Relaxed point defects in MgGeTeO6 (P-31c)

Each is one defect in a periodic cell, named by the atoms that it adds and removes. Nearby atoms may have rearranged, and its site needn't be the most stable one. Unless it was free, the lattice is the bulk crystal's, which may come from another functional.

One O vacancy (Ge8Mg8O47Te8, charge +2), loosely relaxed in r2SCAN:
71
Lattice="-9.9385 0 0 -4.9692 -8.607 0 -4.9692 0 9.0959" pbc="T T T"
O -8.117 -8.55 1.207
O -10.835 -7.048 1.219
O -13.41 -5.837 1.216
O -10.674 -4.283 1.204
O -8.322 -2.768 1.224
O -3.36 -2.732 1.209
O -10.806 -1.487 1.199
O -5.88 -1.49 1.202
O -8.208 -0.019 1.192
O -8.366 -5.848 1.283
O -5.655 -4.316 1.296
Te -12.462 -7.191 2.229
Ge -2.45 -1.429 2.224
Ge -10.054 -5.68 2.27
Te -9.932 -2.845 2.263
Te -4.961 -2.775 2.269
Ge -7.468 -1.43 2.262
Te -7.67 -7.179 2.439
Ge -4.848 -5.554 2.454
O -14.126 -7.085 3.246
O -6.524 -5.879 3.224
O -16.618 -8.56 3.254
O -11.758 -8.603 3.303
O -11.629 -5.809 3.288
O -9.26 -4.316 3.314
O -11.541 -2.721 3.298
O -6.564 -2.729 3.317
O -9.039 -1.519 3.315
O -4.051 -1.422 3.273
O -9.218 -7.038 3.423
O -14.143 -4.176 3.408
Mg -12.37 -4.29 4.61
Mg -7.493 -4.239 4.613
Mg -9.885 -0.023 4.608
Mg -5.046 -0.029 4.626
O -13.303 -2.797 5.729
O -3.191 -0.004 5.74
O -13.108 -8.604 5.8
O -15.791 -7.101 5.755
O -10.84 -7.08 5.804
O -13.28 -5.868 5.788
O -8.321 -5.855 5.78
O -10.64 -4.315 5.804
O -5.687 -4.328 5.753
O -8.344 -2.778 5.79
O -10.78 -1.563 5.752
O -5.841 -1.563 5.774
Ge -17.383 -7.195 6.804
Te -14.902 -5.766 6.819
Te -9.925 -5.757 6.848
Ge -14.894 -2.912 6.778
Ge -9.921 -2.884 6.838
Te -12.397 -1.463 6.768
Te -7.439 -1.449 6.842
Ge -12.411 -7.185 6.858
O -14.184 -4.315 7.847
O -13.991 -1.617 7.818
O -11.717 -0.016 7.838
O -14.007 -7.097 7.883
O -9.032 -7.123 7.87
O -16.513 -5.872 7.861
O -9.21 -4.307 7.886
O -11.515 -2.788 7.851
O -6.531 -2.796 7.86
O -9.053 -1.546 7.881
O -6.7 -0.009 7.893
O -11.513 -5.893 7.957
Mg -14.788 -0.194 8.904
Mg -14.944 -8.6 9.02
Mg -7.45 -4.298 9.037
Mg -12.42 -4.281 9.061

One O vacancy (Ge8Mg8O47Te8), loosely relaxed in r2SCAN:
71
Lattice="-9.9385 0 0 -4.9692 -8.607 0 -4.9692 0 9.0959" pbc="T T T"
Mg -7.486 -4.269 0.006
Mg -2.494 -4.28 0.009
Mg -4.963 -0.012 0.005
O -8.403 -5.72 1.148
O -10.859 -7.055 1.193
O -10.704 -4.304 1.228
O -3.374 -2.754 1.244
O -8.354 -2.743 1.224
O -10.836 -1.508 1.205
O -5.907 -1.513 1.213
O -3.266 -0.056 1.186
O -8.23 0 1.225
O -13.437 -5.822 1.278
O -5.677 -4.317 1.304
Te -7.328 -7.121 2.076
Ge -9.91 -5.747 2.235
Te -12.451 -7.16 2.251
Te -9.973 -2.865 2.268
Te -4.977 -2.802 2.281
Ge -7.491 -1.424 2.282
Ge -2.501 -1.374 2.272
Ge -4.946 -5.592 2.526
O -8.96 -7.04 3.201
O -11.736 -8.597 3.301
O -14.093 -7.084 3.316
O -11.535 -5.84 3.304
O -9.26 -4.304 3.317
O -11.571 -2.74 3.31
O -6.591 -2.732 3.323
O -9.067 -1.525 3.322
O -4.1 -1.473 3.324
O -11.706 -0.01 3.298
O -6.543 -5.755 3.405
O -14.141 -4.193 3.412
Mg -9.881 -8.535 4.487
Mg -7.489 -4.311 4.54
Mg -10 -0.027 4.525
Mg -12.356 -4.286 4.56
O -15.794 -7.105 5.79
O -10.825 -7.083 5.786
O -13.281 -5.852 5.783
O -8.338 -5.87 5.798
O -10.643 -4.316 5.809
O -5.688 -4.318 5.766
O -13.292 -2.797 5.751
O -8.338 -2.803 5.776
O -10.79 -1.566 5.769
O -5.828 -1.542 5.761
O -8.163 -0.001 5.777
O -3.191 -0.001 5.778
Ge -17.383 -7.194 6.827
Ge -12.42 -7.19 6.824
Te -14.903 -5.756 6.827
Ge -14.901 -2.895 6.772
Ge -9.917 -2.89 6.834
Te -12.401 -1.459 6.795
Te -7.439 -1.448 6.808
Te -9.931 -5.763 6.857
O -14.19 -4.296 7.844
O -14.005 -1.6 7.836
O -14.007 -7.102 7.867
O -9.04 -7.123 7.895
O -16.521 -5.854 7.869
O -11.529 -5.888 7.926
O -9.213 -4.31 7.893
O -11.515 -2.793 7.863
O -6.541 -2.787 7.851
O -9.049 -1.558 7.86
O -11.709 -0.018 7.866
O -6.709 -0.004 7.864
Mg -14.827 -0.184 8.971

One O vacancy (Ge16Mg16O95Te16, charge +1, atomic moments summing to 0.8 μB), loosely relaxed in r2SCAN:
143
Lattice="-7.4538 -4.3035 -9.0959 -7.4538 -4.3035 9.0959 -12.4231 4.3035 0" pbc="T T T"
O -13.306 -2.75 -7.864
O -15.816 -1.513 -7.865
O -18.155 -0.01 -7.88
Te -9.96 -2.844 -6.868
Te -14.918 -2.863 -6.822
Ge -17.401 -1.437 -6.823
Ge -12.447 -1.403 -6.828
O -14.199 -4.305 -5.773
O -9.214 -4.307 -5.806
O -16.527 -2.756 -5.773
O -6.66 -2.786 -5.808
O -11.524 -2.735 -5.802
O -18.99 -1.514 -5.782
O -14.022 -1.517 -5.775
O -16.714 0.003 -5.789
O -9.006 -1.495 -5.75
Mg -14.926 -0.001 -4.551
Mg -17.394 -4.301 -4.536
Mg -12.43 -4.308 -4.547
Mg -19.899 -0.027 -4.521
Mg -9.971 0.023 -4.532
O -13.311 -5.854 -3.293
O -15.64 -4.312 -3.28
O -10.658 -4.297 -3.325
O -23.268 -2.779 -3.315
O -18.295 -2.776 -3.314
O -13.33 -2.797 -3.319
O -8.352 -2.786 -3.326
O -20.766 -1.542 -3.317
O -15.788 -1.549 -3.317
O -10.82 -1.548 -3.336
O -5.847 -1.541 -3.335
O -18.112 0.011 -3.325
O -13.148 -0.006 -3.34
O -8.17 0.008 -3.331
O -15.802 1.529 -3.328
Te -9.952 -5.739 -2.267
Ge -24.849 -2.882 -2.267
Ge -19.886 -2.865 -2.269
Ge -14.918 -2.877 -2.266
Ge -9.943 -2.871 -2.282
Ge -4.972 -2.869 -2.283
Te -17.399 -1.434 -2.272
Te -12.429 -1.449 -2.286
Te -7.458 -1.438 -2.283
Ge -12.422 1.406 -2.315
Te -14.904 2.858 -2.267
Te -14.909 -5.748 -2.231
O -11.705 0 -1.255
O -9.033 1.517 -1.256
O -11.514 2.697 -1.268
O -14.015 -7.114 -1.199
O -11.564 -5.845 -1.221
O -24.137 -4.314 -1.238
O -19.167 -4.279 -1.214
O -14.196 -4.293 -1.199
O -9.234 -4.289 -1.229
O -21.478 -2.778 -1.225
O -16.504 -2.775 -1.217
O -11.532 -2.783 -1.235
O -6.56 -2.776 -1.236
O -19.012 -1.531 -1.229
O -14.036 -1.544 -1.233
O -9.069 -1.54 -1.24
O -4.096 -1.542 -1.233
O -16.679 0.016 -1.236
O -6.738 0.007 -1.238
O -13.998 1.514 -1.238
O -16.492 -5.887 -1.128
Mg -12.321 4.106 -0.155
Mg -22.372 -4.305 -0.01
Mg -17.418 -4.26 0.004
Mg -12.433 -4.278 -0.012
Mg -7.465 -4.293 -0.004
Mg -14.911 0.012 -0.016
Mg -9.94 0.003 -0.014
Mg -4.997 -0.003 -0.01
O -18.321 -5.75 1.207
O -20.623 -4.291 1.231
O -10.685 -4.301 1.235
O -8.336 -2.76 1.23
O -23.281 -2.748 1.209
O -18.287 -2.739 1.235
O -13.306 -2.737 1.242
O -20.803 -1.508 1.227
O -15.826 -1.495 1.211
O -10.836 -1.512 1.223
O -5.879 -1.513 1.228
O -18.125 0.007 1.227
O -13.138 0.008 1.217
O -8.178 -0.003 1.227
O -3.248 -0.029 1.204
O -15.789 1.543 1.223
O -10.82 1.554 1.216
O -13.315 2.808 1.211
O -13.436 -5.828 1.263
O -15.601 -4.315 1.317
Te -12.458 -7.176 2.249
Ge -9.972 -5.726 2.271
Te -9.945 -2.855 2.274
Te -4.978 -2.851 2.271
Te -19.904 -2.843 2.275
Te -14.913 -2.777 2.282
Ge -17.422 -1.407 2.275
Ge -12.41 -1.402 2.275
Ge -7.465 -1.424 2.278
Ge -2.496 -1.424 2.252
Te -12.429 1.45 2.265
Ge -14.827 -5.561 2.518
O -11.587 -5.822 3.303
O -19.183 -4.291 3.317
O -9.255 -4.311 3.324
O -21.525 -2.754 3.312
O -16.523 -2.725 3.321
O -11.549 -2.733 3.327
O -6.586 -2.749 3.323
O -19.008 -1.502 3.32
O -14.012 -1.454 3.317
O -9.048 -1.519 3.326
O -4.077 -1.508 3.313
O -16.687 0.006 3.316
O -11.703 0.014 3.318
O -14.039 1.565 3.304
O -14.136 -4.168 3.426
Mg -7.471 -4.287 4.547
Mg -12.362 -4.262 4.595
Mg -14.905 0.035 4.551
O -18.283 -2.786 5.74
O -10.636 -4.286 5.801
O -13.295 -2.77 5.784
O -8.354 -2.776 5.814
O -20.749 -1.541 5.775
O -15.757 -1.54 5.753
O -10.789 -1.533 5.819
O -18.114 0.004 5.775
O -13.134 0.013 5.784
Ge -14.89 -2.876 6.81
Te -17.367 -1.452 6.781
Te -12.415 -1.427 6.839
Ge -9.934 -2.874 6.865
O -9.197 -4.312 7.891
O -11.527 -2.78 7.889
O -14.034 -1.542 7.868
